Relaxed structures from a DFT study of Cr on Ru's site at the basal ⟨a⟩ edge dislocation in Ru (P63/mmc)

They can include metastable forms and reference structures, such as a clean host or a free molecule. Learned potentials proposed many of the starting structures, and made any amorphous part.

The defect in the perfect supercell (CrRu255), relaxed in PBEsol with the first 18 atoms held:
256
Lattice="21.528 0 0 10.764 16.9908 0 0 0 9.3219" pbc="T T T"
Ru 9.419 6.372 0.775
Ru 12.11 6.372 0.775
Ru 20.183 10.619 0.775
Ru 22.874 10.619 0.775
Ru 10.764 0 1.555
Ru 10.764 4.248 1.555
Ru 21.528 12.743 1.555
Ru 10.764 2.124 3.106
Ru 21.528 14.867 3.106
Ru 9.419 6.372 5.436
Ru 12.11 6.372 5.436
Ru 20.183 10.619 5.436
Ru 22.874 10.619 5.436
Ru 10.764 0 6.216
Ru 10.764 4.248 6.216
Ru 21.528 12.743 6.216
Ru 10.764 2.124 7.767
Ru 21.528 14.867 7.767
Ru 4.033 2.121 0.774
Ru 6.726 2.123 0.775
Ru 9.417 2.124 0.775
Ru 12.11 2.124 0.776
Ru 14.802 2.124 0.775
Ru 17.494 2.121 0.774
Ru 20.198 2.104 0.784
Ru 22.858 2.104 0.783
Ru 4.037 6.371 0.775
Ru 6.728 6.372 0.775
Ru 14.801 6.372 0.775
Ru 17.492 6.371 0.775
Ru 20.184 6.369 0.776
Ru 22.873 6.369 0.776
Ru 6.728 10.62 0.775
Ru 9.419 10.622 0.775
Ru 12.109 10.622 0.776
Ru 14.8 10.62 0.775
Ru 17.491 10.619 0.775
Ru 25.565 10.619 0.775
Ru 9.434 14.887 0.783
Ru 12.094 14.888 0.784
Ru 14.797 14.87 0.774
Ru 17.49 14.867 0.775
Ru 20.181 14.867 0.775
Ru 22.874 14.867 0.775
Ru 25.566 14.868 0.775
Ru 28.259 14.87 0.774
Cr 0 -0.001 1.555
Ru 2.674 -0.001 1.56
Ru 5.381 0 1.556
Ru 8.071 0 1.555
Ru 13.459 0 1.555
Ru 16.148 0 1.556
Ru 18.855 0 1.56
Ru 2.689 4.246 1.556
Ru 5.382 4.247 1.556
Ru 8.073 4.247 1.555
Ru 13.456 4.247 1.555
Ru 16.147 4.247 1.555
Ru 18.84 4.246 1.556
Ru 21.529 4.236 1.555
Ru 5.383 8.495 1.555
Ru 8.074 8.497 1.556
Ru 10.764 8.499 1.555
Ru 13.456 8.497 1.555
Ru 16.147 8.495 1.555
Ru 18.838 8.494 1.555
Ru 21.529 8.492 1.555
Ru 24.22 8.494 1.556
Ru 8.076 12.745 1.556
Ru 13.453 12.745 1.556
Ru 16.146 12.744 1.555
Ru 18.837 12.744 1.555
Ru 24.22 12.744 1.555
Ru 26.911 12.744 1.556
Ru 10.765 12.755 1.555
Ru 2.689 2.121 3.104
Ru 5.38 2.123 3.106
Ru 8.072 2.124 3.106
Ru 13.456 2.124 3.106
Ru 16.147 2.123 3.106
Ru 18.839 2.121 3.105
Ru 21.528 2.103 3.087
Ru 5.382 6.371 3.106
Ru 8.073 6.372 3.105
Ru 10.764 6.373 3.105
Ru 13.455 6.372 3.106
Ru 16.146 6.371 3.106
Ru 18.838 6.369 3.105
Ru 21.529 6.369 3.105
Ru 24.218 6.369 3.105
Ru 8.074 10.622 3.105
Ru 10.764 10.622 3.104
Ru 13.454 10.622 3.105
Ru 16.146 10.62 3.106
Ru 18.837 10.619 3.106
Ru 21.528 10.618 3.105
Ru 24.219 10.619 3.105
Ru 26.91 10.62 3.106
Ru 10.764 14.888 3.088
Ru 13.452 14.87 3.104
Ru 16.144 14.868 3.106
Ru 18.836 14.867 3.106
Ru 24.22 14.867 3.106
Ru 26.912 14.868 3.106
Ru 29.603 14.87 3.104
Ru 1.342 0 3.869
Ru 4.034 0 3.887
Ru 6.727 0 3.886
Ru 9.419 0 3.886
Ru 12.11 0 3.886
Ru 14.802 0 3.886
Ru 17.495 0 3.888
Ru 20.187 0 3.868
Ru 4.036 4.246 3.886
Ru 6.727 4.247 3.885
Ru 9.419 4.248 3.886
Ru 12.11 4.247 3.886
Ru 14.802 4.247 3.886
Ru 17.493 4.247 3.886
Ru 20.184 4.246 3.883
Ru 22.874 4.246 3.884
Ru 6.729 8.496 3.886
Ru 9.419 8.497 3.885
Ru 12.11 8.497 3.885
Ru 14.801 8.496 3.886
Ru 17.493 8.495 3.886
Ru 20.183 8.494 3.886
Ru 22.875 8.494 3.886
Ru 25.565 8.495 3.886
Ru 9.419 12.745 3.883
Ru 12.109 12.745 3.883
Ru 14.8 12.744 3.886
Ru 17.491 12.743 3.886
Ru 20.183 12.743 3.886
Ru 22.874 12.743 3.886
Ru 25.566 12.743 3.886
Ru 28.257 12.745 3.886
Ru 1.344 2.121 5.434
Ru 4.035 2.123 5.436
Ru 6.727 2.124 5.436
Ru 9.418 2.124 5.436
Ru 12.11 2.124 5.436
Ru 14.801 2.124 5.436
Ru 17.493 2.123 5.437
Ru 20.184 2.121 5.434
Ru 4.036 6.371 5.436
Ru 6.728 6.372 5.436
Ru 14.801 6.372 5.436
Ru 17.492 6.371 5.436
Ru 20.182 6.37 5.436
Ru 22.874 6.37 5.436
Ru 6.728 10.62 5.436
Ru 9.418 10.621 5.436
Ru 12.11 10.621 5.436
Ru 14.8 10.62 5.436
Ru 17.492 10.619 5.436
Ru 25.565 10.619 5.436
Ru 9.42 14.87 5.434
Ru 12.108 14.87 5.434
Ru 14.799 14.867 5.437
Ru 17.491 14.867 5.436
Ru 20.182 14.867 5.436
Ru 22.873 14.867 5.436
Ru 25.565 14.867 5.436
Ru 28.257 14.868 5.437
Ru 0.001 0 6.216
Ru 2.69 0 6.216
Ru 5.382 0 6.217
Ru 8.073 0 6.216
Ru 13.456 0 6.216
Ru 16.147 0 6.217
Ru 18.839 0 6.216
Ru 2.691 4.246 6.216
Ru 5.382 4.247 6.216
Ru 8.073 4.248 6.216
Ru 13.455 4.248 6.216
Ru 16.147 4.247 6.217
Ru 18.838 4.246 6.216
Ru 21.529 4.246 6.215
Ru 5.383 8.495 6.217
Ru 8.074 8.496 6.216
Ru 10.765 8.497 6.216
Ru 13.455 8.496 6.216
Ru 16.147 8.495 6.216
Ru 18.838 8.495 6.216
Ru 21.529 8.494 6.216
Ru 24.22 8.494 6.216
Ru 8.074 12.744 6.216
Ru 10.765 12.745 6.215
Ru 13.455 12.744 6.216
Ru 16.146 12.743 6.216
Ru 18.837 12.743 6.216
Ru 24.22 12.743 6.216
Ru 26.912 12.744 6.217
Ru 2.689 2.122 7.767
Ru 5.38 2.124 7.767
Ru 8.072 2.124 7.766
Ru 13.455 2.124 7.766
Ru 16.148 2.124 7.767
Ru 18.839 2.122 7.768
Ru 21.528 2.121 7.766
Ru 5.382 6.371 7.766
Ru 8.073 6.372 7.766
Ru 10.764 6.372 7.766
Ru 13.455 6.372 7.766
Ru 16.146 6.371 7.767
Ru 18.837 6.371 7.766
Ru 21.528 6.369 7.767
Ru 24.219 6.371 7.766
Ru 8.073 10.62 7.766
Ru 10.764 10.622 7.767
Ru 13.455 10.62 7.766
Ru 16.146 10.62 7.767
Ru 18.837 10.619 7.767
Ru 21.528 10.619 7.767
Ru 24.219 10.619 7.766
Ru 26.911 10.62 7.767
Ru 10.764 14.87 7.766
Ru 13.453 14.869 7.767
Ru 16.144 14.867 7.767
Ru 18.836 14.867 7.766
Ru 24.22 14.867 7.766
Ru 26.912 14.867 7.767
Ru 29.603 14.869 7.768
Ru 4.033 0 8.544
Ru 6.726 0 8.547
Ru 9.418 0 8.547
Ru 12.11 0 8.547
Ru 14.803 0 8.546
Ru 17.495 0 8.544
Ru 4.035 4.246 8.547
Ru 6.727 4.248 8.547
Ru 9.419 4.248 8.547
Ru 12.11 4.248 8.547
Ru 14.802 4.248 8.547
Ru 17.494 4.247 8.546
Ru 20.186 4.246 8.547
Ru 22.872 4.246 8.547
Ru 6.728 8.496 8.547
Ru 9.42 8.497 8.546
Ru 12.11 8.497 8.547
Ru 14.801 8.496 8.547
Ru 17.492 8.495 8.547
Ru 20.184 8.494 8.547
Ru 22.874 8.494 8.547
Ru 25.565 8.495 8.547
Ru 9.421 12.744 8.547
Ru 12.107 12.745 8.548
Ru 14.799 12.744 8.547
Ru 17.491 12.743 8.547
Ru 20.183 12.743 8.547
Ru 22.874 12.743 8.547
Ru 25.566 12.743 8.547
Ru 28.258 12.744 8.547
Ru 1.333 0 8.558
Ru 20.196 0 8.558
